Trigonal BaScO6I from first principles

BaScO6I was modelled from BaLuO6I (P312; itself a constructed crystal) by replacing Lu by Sc.

The geometry is from PBEsol (VASP, 520 eV cutoff) under symmetry constraints. Single-point runs followed with the hybrid HSE06 (VASP). Values from the machine-learned potential SevenNet-0 and r2SCAN (VASP) follow a separate relaxation.

Computing times, on virtual CPUs of a shared Intel Xeon server
Method | k-points | One run
PBEsol (VASP) | 5×5×4 | 78 s on 1 CPU
r2SCAN (VASP) | 5×5×4 | 1.8 min on 2 CPUs
HSE06 (VASP) | 3×3×3 | 18 min on 2 CPUs
SevenNet-0 | n/a | under 1 s on 1 CPU
One run is the wall time to compute the 9-atom cell from scratch, at fixed geometry with those k-points, plus any analysis of its bands, orbitals and charges, which differs between methods. Semilocal runs correct the energies, forces and stresses of HSE06 (VASP) for a coarse k-mesh, and a single run's time leaves them out.

Spin-orbit coupling is left out of the properties listed below, though the crystal holds I. The formation energy's elemental references include the I2 molecule. The HSE06 k-mesh is coarse, which can put its gap about 0.05 eV off.

Property | PBEsol | HSE06 | SevenNet-0 | r2SCAN
Band gap (eV) | 2.43 | 4.18 | n/a | 3.17
Formation energy (eV/atom) | −2.086 | n/a | −2.007 | −2.184
Volume per atom (Å³) | 15.62 | n/a | 16.30 | 15.80
Bulk modulus (GPa) | n/a | n/a | 68 | n/a
Harmonic-mean electron mass (m_e) | 0.659 | 0.655 | n/a | 0.671

In PBEsol the gap is direct; the valence edge is mainly O p; the conduction edge is mainly O p and I s.

At 0 K, SevenNet-0 finds no imaginary vibration in a supercell of 72 atoms.

Trigonal, P312 (No. 149), with a = 5.381 Å, c = 5.606 Å
O 6l (0.6329, 0.0292, 0.306)
I 1f (2/3, 1/3, 1/2)
Ba 1a (0, 0, 0)
Sc 1d (1/3, 2/3, 1/2)

Ba has 6 O at 2.68 Å; Sc has 6 O at 2.11 Å; I has 6 O at 1.90 Å.